Relaxed structures from a DFT study of these cases:
- an O vacancy with added N near the interface of amorphous SiO2 on amorphous InGaZnO4 (model 2)
- an O vacancy near the interface of amorphous SiO2 on amorphous InGaZnO4 (model 2)

They can include metastable forms and reference structures, such as a clean host or a free molecule. Learned potentials proposed many of the starting structures, and made any amorphous part.

A periodic cell (Ga20In20NO149Si35Zn20, charge +3, net moment 2 μB), relaxed in r2SCAN:
245
Lattice="11 0 0 0 11 0 0 0 26.7144" pbc="T T T"
O 4.743 3.172 0.018
In 8.338 5.582 -0.001
O 1.522 6.877 0.104
O 3.477 9.001 0.066
Zn 8.887 1.293 0.252
O 6.953 1.453 0.322
Zn 10.883 3.334 0.57
O 7.205 3.938 0.656
O 6.965 6.976 0.785
O 6.681 9.499 0.865
O 9.456 10.603 1.001
Ga 2.764 10.428 1.088
Zn 5.863 0.216 1.313
O 4.074 0.68 1.296
N 10.616 8.175 1.286
Zn 0.29 6.035 1.402
Zn 2.913 7.63 1.408
Zn 2.8 2.117 1.631
O 4.149 6.179 1.708
O 9.562 2.462 1.784
O 1.005 4.209 1.935
O 9.35 5.683 1.92
O 1.475 0.548 2.021
O 10.339 8.565 2.443
In 8.118 9.512 2.439
Zn 10.463 0.748 2.453
In 5.906 6.647 2.583
O 3.18 9.285 2.634
In 7.991 3.485 2.7
O 1.56 6.858 2.813
O 3.262 3.182 3.11
In 2.913 5.207 3.125
O 6.269 10.509 3.325
O 6.593 2.215 3.53
O 7.596 7.734 3.508
O 8.865 0.018 3.596
O 7.001 5.181 3.63
Ga 8.876 6.143 3.684
Ga 4.517 9.978 3.684
In 0.311 3.514 3.781
Zn 1.846 0.389 3.972
Zn 4.723 2.34 4.013
Ga 0.776 7.984 4.029
O 0.268 1.533 4.226
O 9.4 4.211 4.297
O 3.757 0.517 4.424
O 4.451 6.148 4.412
Ga 7.278 0.792 4.515
O 10.29 6.942 4.65
O 0.741 9.746 4.656
O 1.611 4.642 5.123
O 4.89 8.857 5.13
Zn 10.071 0.102 5.203
Ga 5.862 5.082 5.259
Zn 6.889 8.444 5.355
O 4.652 3.619 5.602
Ga 3.747 7.474 5.604
O 1.862 7.594 5.597
O 8.642 1.373 5.724
O 8.284 9.55 6.079
O 6.141 0.904 6.185
Ga 2.867 3.683 6.183
O 6.561 6.676 6.177
O 7.156 4.183 6.333
In 0.32 6.154 6.348
In 9.141 3.248 6.413
In 4.115 0.392 6.546
O 2.516 1.869 6.468
Ga 1.144 9.486 6.533
O 0.103 0.021 6.909
O 9.567 5.242 7.093
Ga 7.802 5.778 7.244
O 4.008 6.7 7.21
O 2.845 9.795 7.159
Zn 6.211 2.72 7.261
Zn 7.844 0.408 7.359
O 10.983 3.081 7.443
Ga 0.946 1.531 7.478
O 10.94 8.349 7.486
Ga 9.096 8.865 7.574
O 2.851 4.2 7.936
O 8.047 2.304 8.139
Zn 5.642 7.034 8.216
O 8.339 7.345 8.248
O 1.012 6.061 8.357
Ga 2.899 6.004 8.498
O 4.422 0.632 8.617
O 8.402 10.129 8.772
Zn 3.331 2.567 8.899
Zn 0.056 4.408 8.913
O 6.894 5.522 8.949
O 5.531 8.763 8.945
O 5.423 3.058 8.975
O 1.685 1.474 9.159
In 3.645 9.681 9.156
Ga 0.629 7.892 9.318
O 2.547 7.788 9.566
O 4.228 5.883 9.828
Ga 8.673 6.249 9.803
Ga 8.532 2.687 9.858
Ga 5.575 4.587 9.982
O 9.337 4.443 10.127
O 0.469 9.645 10.063
Zn 9.775 10.6 10.105
O 9.934 1.54 10.16
O 10.28 7.136 10.282
In 6.983 9.011 10.388
In 5.223 1.368 10.486
Ga 0.653 1.979 10.573
O 3.754 2.846 10.832
O 0.944 3.841 10.809
O 3.494 10.591 11.046
O 7.293 2.163 11.131
Ga 3.682 7.11 11.23
O 7.825 7.161 11.157
O 6.051 10.665 11.339
O 8.673 9.776 11.567
Ga 2.639 3.94 11.709
O 5.941 4.766 11.755
In 1.571 10.141 11.755
O 5.29 7.928 11.879
Zn 10.478 4.697 11.984
O 0.926 1.131 12.141
O 2.956 5.695 12.256
In 9.632 7.985 12.285
O 2.681 8.285 12.321
In 7.534 0.398 12.563
Zn 6.929 3.419 12.72
In 6.675 6.442 12.797
In 4.353 9.672 12.832
O 10.755 6.334 12.863
Zn 1.423 7.087 13.262
O 0.299 9.088 13.31
O 6.133 1.9 13.517
O 2.51 3.44 13.454
O 8.095 4.78 13.519
O 10.311 3.476 13.612
O 9.005 0.764 13.841
O 8.139 7.619 13.826
O 2.444 10.505 13.81
In 0.895 2.108 13.964
O 5.663 10.529 14.169
In 3.422 5.084 14.317
O 5.243 6.242 14.4
Si 1.132 9.876 14.503
Si 9.158 4.127 14.594
Si 5.596 1.034 14.795
O 0.165 0.1 15.001
O 2.15 6.532 15.125
Si 9.516 0.017 15.151
O 4.12 1.522 15.247
O 8.943 9.532 15.318
O 8.264 3.06 15.423
Si 8.151 8.137 15.367
O 4.01 8.272 15.598
Si 5.274 7.257 15.708
O 1.629 2.497 15.783
O 9.856 5.038 15.75
O 6.584 8.159 15.796
O 1.421 8.941 15.774
O 6.587 1.187 16.073
Si 2.517 7.805 16.097
Si 3.157 2.418 16.174
O 3.88 3.986 16.166
O 9.186 0.829 16.494
Si 7.979 1.897 16.51
O 8.872 7.263 16.492
O 5.04 6.245 16.948
Si 9.416 5.868 17.08
Si 4.647 4.76 17.442
O 3.192 1.959 17.704
O 2.573 7.59 17.678
O 5.944 3.938 17.841
O 8.265 5.11 17.927
O 7.994 2.465 18.013
O 10.604 6.204 18.122
O 0.764 0.78 18.38
Si 7.416 3.875 18.519
O 3.641 4.814 18.675
Si 2.016 1.777 18.794
O 1.365 3.185 19.247
O 9.878 9.78 19.169
Si 2.593 7.923 19.268
Si 10.843 0.062 19.516
O 2.996 9.449 19.598
Si 10.85 6.552 19.694
O 1.143 7.504 19.826
O 2.862 1.097 19.998
O 3.674 7.017 20.041
O 7.36 3.885 20.126
Si 3.768 5.42 20.183
O 9.885 1.134 20.295
O 9.652 7.43 20.367
O 0.053 5.139 20.486
Si 9.242 8.991 20.478
Si 1.198 3.994 20.636
O 0.906 10.535 20.636
Si 2.507 10.639 20.589
O 5.184 5.125 20.838
O 7.63 9.066 20.751
O 2.579 4.747 21.035
Si 6.497 4.404 21.388
Si 9.328 0.575 21.717
O 7.703 0.539 21.792
O 0.913 2.878 21.781
O 9.712 9.952 21.759
O 5.511 9.921 21.995
Si 7.11 10.016 21.981
O 3.065 10.621 22.088
O 7.347 5.472 22.23
O 6.024 3.171 22.325
O 9.977 1.47 22.905
Si 4.406 10.593 22.956
Si 0.396 2.222 23.142
O 8.826 7.395 23.324
O 5.032 0.996 23.465
O 9.601 4.974 23.473
Si 8.251 5.885 23.482
O 7.558 9.627 23.513
Si 5.43 2.537 23.657
O 1.336 1.165 23.982
O 4.034 3.233 24.179
Si 8.722 8.744 24.184
O 0.42 3.403 24.258
O 4.013 9.779 24.29
O 0.927 5.979 24.405
Si 10.783 4.844 24.528
O 10.138 9.459 24.466
O 3.205 7.273 24.814
O 6.515 2.785 24.869
O 7.501 5.702 24.885
Si 4.04 8.566 25.319
Si 2.13 6.256 25.455
O 5.589 8.137 25.508
Si 1.235 1.216 25.596
Si 3.506 3.413 25.68
O 8.231 8.375 25.741
O 2.81 4.832 25.869
O 10.266 4.83 26.111
O 10.787 1.669 26.209
O 2.385 2.277 26.212
O 1.535 10.718 26.208
In 10.699 9.678 26.343
Si 6.338 2.867 26.479
Si 6.806 8.273 26.519

A periodic cell (Ga20In20NO149Si35Zn20, charge +2, net moment 1 μB), relaxed in r2SCAN:
245
Lattice="11 0 0 0 11 0 0 0 26.7144" pbc="T T T"
O 4.62 3.176 0.035
O 1.318 6.991 0.077
O 3.422 9.002 0.119
Zn 8.806 1.319 0.239
O 6.848 1.444 0.264
Zn 10.833 3.287 0.579
O 7.122 3.933 0.657
O 6.974 6.947 0.763
O 6.574 9.478 0.781
O 9.389 10.632 0.951
Zn 5.75 0.194 1.206
Ga 2.608 10.416 1.155
O 3.971 0.629 1.328
Zn 0.345 5.936 1.428
Zn 2.876 7.613 1.423
Zn 2.765 2.141 1.655
O 4.137 6.186 1.666
N 10.21 8.205 1.734
O 9.488 2.454 1.774
O 1.017 4.113 1.903
O 9.329 5.566 1.899
O 1.433 0.645 2.076
O 0.24 8.92 2.249
In 8.046 9.647 2.306
Zn 10.438 0.771 2.465
In 5.911 6.59 2.542
O 3.073 9.271 2.721
In 8.084 3.628 2.828
O 1.619 6.751 2.805
O 3.3 3.175 3.144
Ga 9.254 6.95 3.128
In 2.992 5.195 3.165
O 6.245 10.542 3.257
O 7.593 7.827 3.387
O 6.679 2.224 3.55
O 6.739 5.049 3.569
O 8.896 10.977 3.606
Ga 4.502 10.004 3.663
In 0.37 3.499 3.801
Ga 1.024 8.171 3.906
Zn 1.881 0.492 4.033
Zn 4.821 2.372 3.996
O 0.275 1.538 4.297
O 3.799 0.552 4.428
O 9.492 4.021 4.398
O 4.447 6.185 4.428
Ga 7.328 0.796 4.509
O 10.439 7.186 4.501
O 0.86 9.863 4.742
O 1.647 4.659 5.138
O 4.93 8.89 5.11
Zn 10.119 0.082 5.219
Ga 5.874 5.075 5.234
Zn 6.917 8.444 5.302
O 4.673 3.616 5.636
Ga 3.793 7.506 5.609
O 1.931 7.644 5.55
O 8.668 1.307 5.764
O 8.309 9.515 6.05
O 6.165 0.908 6.194
Ga 2.884 3.681 6.195
In 0.341 6.243 6.223
O 6.583 6.692 6.158
O 7.197 4.197 6.321
In 9.187 3.228 6.368
In 4.146 0.407 6.544
O 2.52 1.865 6.481
Ga 1.177 9.527 6.569
O 0.085 0.013 7.003
O 9.648 5.283 7.052
Zn 6.235 2.748 7.247
Ga 7.871 5.788 7.17
O 4.043 6.732 7.221
O 2.886 9.807 7.183
Zn 7.851 0.415 7.365
Ga 0.952 1.529 7.5
O 10.977 3.063 7.485
O 10.964 8.348 7.462
Ga 9.123 8.871 7.546
O 2.872 4.196 7.948
O 8.059 2.317 8.134
Zn 5.727 7.068 8.129
O 8.36 7.352 8.222
O 1.052 6.096 8.285
Ga 2.931 6.006 8.483
O 4.453 0.639 8.625
Zn 0.047 4.477 8.832
O 8.415 10.122 8.76
Zn 3.348 2.564 8.907
O 6.932 5.535 8.914
O 5.561 8.758 8.94
O 5.447 3.073 8.979
O 1.712 1.459 9.175
In 3.682 9.68 9.157
Ga 0.65 7.864 9.287
O 2.571 7.786 9.581
Ga 8.562 2.697 9.839
O 4.223 5.858 9.843
Ga 8.675 6.249 9.772
Ga 5.616 4.622 9.948
O 9.356 4.45 10.114
O 0.476 9.613 10.057
Zn 9.809 10.603 10.065
O 9.947 1.539 10.17
O 10.304 7.103 10.261
In 7.021 9.026 10.358
In 5.267 1.387 10.469
Ga 0.668 1.996 10.563
O 3.759 2.805 10.848
O 0.966 3.85 10.809
O 3.506 10.571 11.046
O 7.33 2.167 11.131
O 7.844 7.168 11.141
Ga 3.685 7.106 11.216
O 6.074 10.668 11.326
O 8.705 9.781 11.547
Ga 2.661 3.936 11.696
O 5.974 4.77 11.732
In 1.579 10.134 11.738
O 5.296 7.918 11.876
Zn 10.5 4.702 11.952
O 0.924 1.122 12.129
O 2.964 5.69 12.259
In 9.649 7.98 12.256
O 2.689 8.275 12.33
In 7.572 0.406 12.528
Zn 6.932 3.417 12.711
In 6.683 6.449 12.78
In 4.364 9.665 12.813
O 10.756 6.327 12.865
Zn 1.432 7.072 13.244
O 0.3 9.086 13.298
O 2.521 3.43 13.447
O 6.148 1.885 13.508
O 8.082 4.774 13.543
O 10.311 3.474 13.604
O 8.152 7.616 13.816
O 2.446 10.505 13.803
O 9.001 0.735 13.86
In 0.9 2.102 13.942
O 5.654 10.51 14.169
In 3.429 5.073 14.305
O 5.25 6.227 14.395
Si 1.138 9.868 14.49
Si 9.158 4.109 14.594
Si 5.601 1.017 14.78
O 0.169 0.083 15.009
O 2.153 6.512 15.122
O 4.127 1.511 15.241
Si 9.524 10.988 15.164
O 8.964 9.499 15.347
O 8.273 3.03 15.42
Si 8.159 8.111 15.363
O 4.015 8.248 15.618
Si 5.28 7.234 15.706
O 1.624 2.474 15.769
O 9.849 5 15.773
O 6.589 8.139 15.792
O 1.429 8.926 15.759
O 6.586 1.163 16.065
Si 2.514 7.785 16.091
Si 3.152 2.397 16.163
O 3.875 3.965 16.158
O 9.185 0.8 16.506
Si 7.978 1.869 16.504
O 8.857 7.221 16.495
O 5.056 6.215 16.946
Si 9.388 5.828 17.095
Si 4.632 4.738 17.436
O 3.174 1.932 17.694
O 2.546 7.565 17.674
O 5.907 3.898 17.87
O 8.226 5.075 17.938
O 7.974 2.434 18.009
O 10.562 6.158 18.156
O 0.751 0.738 18.385
Si 7.386 3.832 18.532
O 3.596 4.811 18.646
Si 2.004 1.74 18.79
O 9.861 9.741 19.199
O 1.35 3.145 19.25
Si 2.56 7.898 19.262
Si 10.829 0.028 19.526
O 2.971 9.421 19.592
Si 10.827 6.512 19.723
O 1.112 7.479 19.826
O 2.857 1.061 19.992
O 3.634 6.993 20.044
O 7.332 3.813 20.142
Si 3.743 5.396 20.16
O 9.872 1.106 20.294
O 9.637 7.398 20.406
O 0.058 5.099 20.514
Si 9.229 8.962 20.518
O 0.895 10.511 20.648
Si 2.496 10.608 20.595
Si 1.197 3.94 20.651
O 5.184 5.122 20.762
O 7.618 9.046 20.803
O 2.584 4.696 21.03
Si 6.453 4.378 21.379
Si 9.318 0.563 21.725
O 7.693 0.531 21.796
O 0.939 2.801 21.781
O 9.71 9.94 21.783
Si 7.113 10.011 22.033
O 5.515 9.921 22.091
O 3.057 10.572 22.091
O 7.313 5.454 22.198
O 5.897 3.198 22.336
O 9.961 1.466 22.902
Si 4.368 10.593 23.005
Si 0.399 2.178 23.16
O 8.793 7.377 23.299
O 9.546 4.932 23.449
O 4.922 1.033 23.486
Si 8.213 5.868 23.455
O 7.614 9.648 23.55
Si 5.299 2.583 23.683
O 1.279 1.098 24.03
O 3.896 3.273 24.207
O 0.434 3.406 24.214
Si 8.746 8.707 24.205
O 3.968 9.786 24.345
O 0.836 5.989 24.387
Si 10.733 4.81 24.504
O 10.181 9.325 24.58
O 7.447 5.696 24.847
O 6.385 2.847 24.877
O 3.095 7.286 24.857
Si 3.966 8.558 25.366
Si 1.993 6.287 25.478
O 5.502 8.058 25.504
Si 1.115 1.126 25.65
Si 3.359 3.417 25.716
O 8.178 8.325 25.727
O 2.644 4.845 25.935
O 10.212 4.776 26.078
O 10.681 1.69 26.166
O 2.281 2.231 26.226
O 1.356 10.641 26.319
Si 6.233 2.885 26.497
Si 6.745 8.222 26.485
In 10.592 9.34 26.542
In 8.286 5.5 26.669

A periodic cell (Ga20In20NO149Si35Zn20, charge +1, net moment 2 μB), relaxed in r2SCAN:
245
Lattice="11 0 0 0 11 0 0 0 26.7144" pbc="T T T"
O 6.899 1.36 0.147
O 1.275 6.984 0.061
In 0.041 9.102 0.112
O 3.469 9.029 0.243
Zn 8.885 1.066 0.27
Zn 10.559 3.347 0.525
O 7.167 3.872 0.568
O 6.674 6.903 0.833
Zn 5.739 0.107 0.904
O 6.774 9.496 0.913
O 9.677 10.502 1.042
Ga 2.475 10.469 1.236
Zn 0.129 6.035 1.455
Zn 2.759 7.614 1.516
N 9.808 7.972 1.588
Zn 2.238 2.546 1.661
O 3.976 6.125 1.701
O 4.154 0.073 1.839
O 9.372 2.392 1.756
O 0.85 4.064 1.844
O 9.183 5.561 1.898
O 1.361 9.096 1.947
O 1.51 0.836 2.147
In 8.316 9.425 2.45
Zn 10.485 0.809 2.505
In 7.881 3.557 2.68
In 5.634 6.861 2.703
O 1.386 6.642 2.855
O 3.239 3.21 3.111
In 2.914 5.236 3.261
O 6.549 2.149 3.437
O 4.052 8.466 3.374
O 7.51 7.745 3.534
Ga 4.646 10.187 3.464
O 8.932 0.035 3.57
O 6.857 5.221 3.584
Ga 8.757 6.251 3.654
Ga 0.823 8.234 3.73
O 6.465 10.3 3.72
In 0.199 3.691 3.82
Zn 4.712 2.36 4.001
Zn 1.877 0.771 4.21
O 0.192 1.724 4.275
O 9.298 4.363 4.298
O 10.244 7.175 4.449
O 3.807 0.509 4.462
Ga 7.327 0.829 4.501
O 4.444 6.159 4.471
O 0.716 9.957 4.595
O 1.589 4.712 5.122
Zn 10.048 0.167 5.206
Zn 6.9 8.754 5.203
Ga 5.848 5.136 5.259
Ga 3.721 7.742 5.315
O 1.812 7.807 5.391
O 4.631 3.638 5.576
O 8.655 1.523 5.658
O 4.989 9.09 5.851
Ga 2.836 3.662 6.144
O 6.601 6.803 6.141
O 8.362 9.681 6.095
O 6.197 0.998 6.216
In 0.278 6.387 6.2
O 2.427 1.844 6.289
In 9.111 3.393 6.426
O 7.108 4.281 6.372
Ga 1.081 9.558 6.439
In 4.284 0.143 6.509
O 0.009 0.065 6.937
O 9.543 5.435 7.01
O 3.872 6.827 6.989
Zn 6.19 2.757 7.236
O 2.683 9.921 7.236
Zn 7.915 0.501 7.324
Ga 7.741 5.905 7.299
Ga 0.926 1.57 7.405
O 10.96 3.14 7.431
O 10.914 8.379 7.433
Zn 5.48 7.811 7.452
Ga 9.084 8.918 7.581
O 2.844 4.186 7.897
O 8.081 2.366 8.127
O 1.077 6.136 8.22
Ga 2.991 6.037 8.355
O 8.246 7.475 8.351
O 4.429 0.671 8.57
Zn 0.216 4.47 8.847
O 8.393 10.197 8.779
Zn 3.376 2.557 8.853
O 5.431 3.117 8.971
O 7.228 5.298 9.027
O 5.43 8.826 8.997
O 1.698 1.494 9.075
Ga 0.677 7.879 9.243
In 3.534 9.769 9.161
O 2.585 7.8 9.554
Ga 8.62 2.748 9.824
O 4.22 5.836 9.769
Ga 8.747 6.212 9.804
Ga 5.689 4.703 9.885
O 0.51 9.635 10.026
Zn 9.826 10.615 10.055
O 9.981 1.55 10.153
O 9.513 4.427 10.163
O 10.346 7.121 10.241
In 7.032 8.967 10.28
In 5.312 1.392 10.403
Ga 0.716 1.996 10.516
O 3.716 2.679 10.829
O 1.052 3.847 10.775
O 7.367 2.177 11.097
Ga 3.716 7.114 11.125
O 3.485 10.624 11.05
O 7.89 7.144 11.165
O 6.092 10.655 11.28
O 8.72 9.758 11.522
Ga 2.753 3.938 11.644
O 5.937 4.771 11.714
In 1.574 10.129 11.746
O 5.325 7.905 11.835
Zn 10.564 4.686 11.934
O 0.922 1.124 12.097
O 3.011 5.701 12.213
In 9.659 7.967 12.252
O 2.725 8.283 12.283
In 7.605 0.405 12.458
Zn 6.926 3.415 12.663
In 4.406 9.676 12.735
O 10.79 6.32 12.846
In 6.693 6.438 12.761
Zn 1.475 7.066 13.167
O 0.314 9.076 13.293
O 2.565 3.441 13.407
O 6.168 1.872 13.48
O 8.082 4.755 13.532
O 10.339 3.482 13.605
O 8.99 0.723 13.844
O 8.169 7.589 13.829
O 2.448 10.508 13.797
In 0.942 2.11 13.895
O 5.633 10.499 14.157
In 3.459 5.082 14.261
O 5.271 6.231 14.394
Si 1.147 9.866 14.483
Si 9.17 4.109 14.579
Si 5.611 1.01 14.749
O 0.173 0.079 14.993
O 2.171 6.512 15.073
Si 9.53 10.983 15.142
O 4.149 1.527 15.24
O 8.98 9.491 15.339
O 8.298 3.026 15.416
Si 8.169 8.107 15.363
O 4.027 8.242 15.63
O 1.632 2.473 15.735
Si 5.296 7.235 15.705
O 9.844 5.013 15.769
O 6.6 8.145 15.797
O 1.439 8.924 15.754
O 6.6 1.153 16.037
Si 3.153 2.4 16.15
Si 2.519 7.771 16.056
O 3.862 3.974 16.155
O 9.193 0.788 16.491
Si 7.988 1.857 16.481
O 8.859 7.233 16.516
O 5.084 6.209 16.945
Si 9.377 5.829 17.096
Si 4.637 4.735 17.423
O 2.529 7.507 17.637
O 3.144 1.927 17.684
O 5.898 3.869 17.852
O 8.205 5.065 17.915
O 7.976 2.417 17.993
O 10.524 6.151 18.193
O 0.734 0.744 18.462
Si 7.379 3.814 18.509
O 3.617 4.816 18.649
Si 2.012 1.734 18.816
Si 2.556 7.895 19.208
O 1.383 3.143 19.301
O 9.862 9.737 19.335
O 2.962 9.431 19.485
Si 10.845 0.023 19.626
Si 10.838 6.517 19.746
O 1.115 7.499 19.799
O 2.895 1.05 19.998
O 3.634 7.02 20.017
O 7.331 3.806 20.12
Si 3.777 5.428 20.149
O 9.896 1.096 20.414
O 0.11 5.114 20.537
O 9.685 7.387 20.506
Si 2.555 10.577 20.566
Si 1.246 3.963 20.688
O 5.235 5.203 20.735
Si 9.289 8.95 20.68
O 0.957 10.503 20.702
O 2.643 4.714 21.044
O 7.7 8.994 21.069
Si 6.473 4.405 21.354
O 0.976 2.86 21.846
Si 9.375 0.551 21.859
O 9.818 9.944 21.915
O 7.755 0.481 22.003
O 3.213 10.434 22.01
O 7.37 5.444 22.179
O 5.857 3.228 22.281
Si 7.243 9.949 22.328
O 5.655 9.788 22.445
O 10.013 1.5 22.997
Si 4.391 10.551 23.083
Si 0.441 2.237 23.224
O 4.877 1.052 23.425
O 9.595 4.934 23.434
O 8.816 7.345 23.428
Si 8.229 5.827 23.48
Si 5.286 2.591 23.629
O 7.849 9.665 23.827
O 1.354 1.162 24.058
O 3.911 3.295 24.203
O 0.445 3.438 24.305
O 0.914 5.981 24.385
O 3.846 9.878 24.448
Si 10.75 4.864 24.533
Si 8.875 8.584 24.465
O 6.418 2.799 24.786
O 7.414 5.565 24.826
O 3.158 7.324 24.948
O 10.32 9.076 24.917
Si 2.042 6.297 25.509
O 5.554 8.306 25.535
Si 3.963 8.638 25.471
Si 1.153 1.178 25.676
Si 3.417 3.433 25.73
O 8.179 8.061 25.892
O 2.73 4.87 25.962
O 10.155 4.896 26.077
O 10.702 1.688 26.19
O 2.311 2.288 26.274
O 1.504 10.731 26.32
Si 6.299 2.827 26.402
Si 6.727 8.225 26.616
O 4.692 3.067 26.706
In 8.171 5.64 26.703

A periodic cell (Ga20In20NO149Si35Zn20, charge -1), relaxed in r2SCAN:
245
Lattice="11 0 0 0 11 0 0 0 26.7144" pbc="T T T"
O 6.854 1.362 0.05
In 8.159 5.609 0.002
O 1.258 7.019 0.104
Zn 8.85 1.198 0.226
O 3.588 9.128 0.201
In 10.937 9.069 0.311
O 7.17 3.852 0.527
Zn 10.567 3.415 0.572
Zn 5.701 0.076 0.771
O 6.635 6.875 0.783
O 6.751 9.494 0.842
O 9.608 10.622 0.953
Ga 2.516 10.56 1.102
Zn 0.191 6.11 1.535
Zn 2.874 7.752 1.648
O 9.359 2.446 1.748
Zn 2.275 2.604 1.673
O 3.905 6.106 1.69
O 4.158 0.226 1.766
O 0.863 4.12 1.896
O 9.107 5.423 1.937
O 1.497 9.206 1.856
O 1.485 0.901 2.043
N 10.023 8.071 2.096
In 8.339 9.509 2.345
Zn 10.448 0.866 2.441
In 5.598 6.821 2.677
In 7.919 3.67 2.79
O 1.412 6.742 2.971
O 4.22 8.495 3.098
O 3.232 3.246 3.156
Ga 9.041 6.808 3.226
In 2.877 5.284 3.299
Ga 4.672 10.216 3.345
O 7.441 7.775 3.43
Ga 0.464 8.327 3.433
O 6.589 2.156 3.453
O 6.513 5.073 3.51
O 8.955 0.061 3.555
O 6.472 10.315 3.719
In 0.222 3.595 3.854
Zn 1.866 0.568 4.029
Zn 4.754 2.41 3.957
O 0.273 1.617 4.291
O 3.772 0.458 4.401
O 9.331 4.063 4.414
Ga 7.346 0.817 4.48
O 0.727 9.846 4.546
O 4.34 6.216 4.556
O 10.204 7.146 4.638
Zn 6.845 8.711 5.119
Zn 10.092 0.138 5.176
O 1.575 4.651 5.177
Ga 5.809 5.132 5.24
O 4.628 3.614 5.615
Ga 3.666 7.64 5.578
O 8.639 1.376 5.731
O 1.831 7.748 5.681
O 4.935 9.018 5.862
O 6.631 6.766 6.121
O 8.263 9.608 6.111
O 6.138 0.982 6.221
Ga 2.842 3.61 6.169
In 0.289 6.32 6.207
O 2.522 1.789 6.428
In 9.098 3.285 6.406
O 7.106 4.248 6.354
Ga 1.102 9.416 6.401
In 4.224 0.137 6.465
O 0.044 10.954 6.898
Zn 6.137 2.748 7.206
O 9.587 5.312 7.186
O 4.008 6.718 7.18
Zn 7.823 0.42 7.31
Ga 7.757 5.824 7.267
O 2.663 9.922 7.265
Ga 0.951 1.448 7.413
O 10.938 2.99 7.445
Zn 5.615 7.788 7.473
O 10.873 8.334 7.496
Ga 9.061 8.862 7.55
O 2.819 4.121 7.931
O 8.031 2.312 8.137
O 1.076 6.093 8.277
O 8.213 7.426 8.338
Ga 2.97 5.939 8.424
O 4.44 0.619 8.585
Zn 0.028 4.473 8.702
Zn 3.336 2.466 8.841
O 8.379 10.145 8.784
O 5.412 3.084 8.978
O 7.178 5.279 9.032
O 5.443 8.779 9.032
O 1.662 1.39 9.125
In 3.55 9.722 9.145
Ga 0.653 7.831 9.248
O 2.57 7.785 9.614
Ga 8.589 2.722 9.806
Ga 8.705 6.188 9.785
Ga 5.656 4.663 9.895
O 4.13 5.726 9.888
Zn 9.833 10.596 10.011
O 0.467 9.569 10.081
O 9.936 1.525 10.207
O 9.476 4.398 10.17
O 10.32 7.066 10.261
In 7.059 8.978 10.266
In 5.303 1.361 10.387
Ga 0.68 1.991 10.522
O 3.696 2.631 10.836
O 1.039 3.811 10.842
O 7.348 2.169 11.107
O 3.49 10.577 11.053
Ga 3.67 7.102 11.157
O 7.871 7.142 11.16
O 6.098 10.639 11.314
O 8.731 9.756 11.527
Ga 2.756 3.92 11.634
O 5.923 4.746 11.738
In 1.576 10.117 11.74
Zn 10.572 4.695 11.903
O 5.288 7.867 11.872
O 0.895 1.098 12.104
In 9.662 7.956 12.223
O 2.944 5.691 12.255
O 2.707 8.277 12.345
In 7.653 0.421 12.419
Zn 6.919 3.399 12.675
In 6.685 6.427 12.746
In 4.417 9.665 12.734
O 10.757 6.304 12.879
Zn 1.447 7.045 13.177
O 0.291 9.076 13.307
O 2.628 3.397 13.415
O 6.196 1.84 13.501
O 10.353 3.47 13.62
O 8.078 4.738 13.555
O 8.16 7.586 13.822
O 2.43 10.529 13.808
O 8.973 0.721 13.874
In 0.972 2.104 13.876
In 3.464 5.074 14.248
O 5.592 10.471 14.207
O 5.283 6.208 14.408
Si 1.135 9.865 14.48
Si 9.183 4.096 14.582
Si 5.618 0.988 14.76
O 0.166 0.067 15.024
O 2.166 6.484 15.091
O 4.165 1.537 15.249
Si 9.527 10.976 15.158
O 8.313 3.022 15.443
Si 8.165 8.101 15.35
O 8.971 9.486 15.357
O 4.029 8.225 15.621
O 1.638 2.475 15.733
Si 5.302 7.227 15.699
O 1.443 8.914 15.748
O 9.857 5.004 15.778
O 6.6 8.143 15.8
Si 2.519 7.758 16.041
O 6.601 1.142 16.059
Si 3.162 2.411 16.139
O 3.869 3.985 16.159
O 9.19 0.773 16.517
Si 7.99 1.847 16.494
O 8.854 7.224 16.506
O 5.107 6.216 16.957
Si 9.381 5.828 17.091
Si 4.646 4.744 17.421
O 2.537 7.5 17.624
O 3.16 1.945 17.678
O 5.9 3.87 17.86
O 8.213 5.061 17.915
O 7.972 2.411 18.008
O 10.519 6.172 18.195
O 0.746 0.778 18.461
Si 7.384 3.815 18.513
O 3.628 4.845 18.647
Si 2.028 1.766 18.808
Si 2.563 7.924 19.18
O 1.414 3.184 19.282
O 9.883 9.763 19.345
O 2.968 9.467 19.421
Si 10.866 0.05 19.628
Si 10.852 6.549 19.741
O 1.121 7.542 19.776
O 2.912 1.08 19.988
O 3.636 7.061 20.009
O 7.34 3.826 20.122
Si 3.801 5.47 20.139
O 9.922 1.127 20.412
O 0.146 5.15 20.526
O 9.713 7.419 20.516
Si 2.585 10.595 20.532
Si 1.28 3.995 20.677
O 5.274 5.277 20.694
Si 9.326 8.984 20.704
O 0.989 10.521 20.686
O 2.677 4.746 21.039
O 7.745 9.027 21.103
Si 6.486 4.457 21.348
O 1.003 2.878 21.808
Si 9.412 0.597 21.869
O 9.869 9.991 21.922
O 3.28 10.403 21.946
O 7.796 0.512 22.021
O 5.819 3.296 22.25
O 7.393 5.489 22.162
Si 7.305 9.979 22.377
O 5.718 9.826 22.472
O 10.035 1.576 22.983
Si 4.423 10.583 23.054
Si 0.47 2.304 23.215
O 4.85 1.109 23.337
O 9.614 4.975 23.412
O 8.832 7.385 23.431
Si 8.248 5.863 23.481
Si 5.25 2.645 23.599
O 7.932 9.706 23.86
O 1.371 1.226 24.034
O 3.875 3.339 24.168
O 0.504 3.534 24.247
O 0.891 6.071 24.399
O 3.876 9.916 24.407
Si 10.758 4.924 24.531
Si 8.921 8.586 24.522
O 6.386 2.839 24.739
O 7.426 5.581 24.809
O 3.124 7.391 24.945
O 10.359 9.022 25.031
O 5.575 8.283 25.445
Si 3.991 8.673 25.437
Si 2.014 6.373 25.541
Si 1.14 1.237 25.662
Si 3.393 3.494 25.707
O 2.718 4.933 25.926
O 8.181 8.038 25.902
O 10.698 1.801 26.133
O 10.145 4.917 26.057
O 2.299 2.356 26.254
O 1.494 10.786 26.25
Si 6.278 2.85 26.367
Si 6.706 8.198 26.58
O 4.676 3.122 26.662
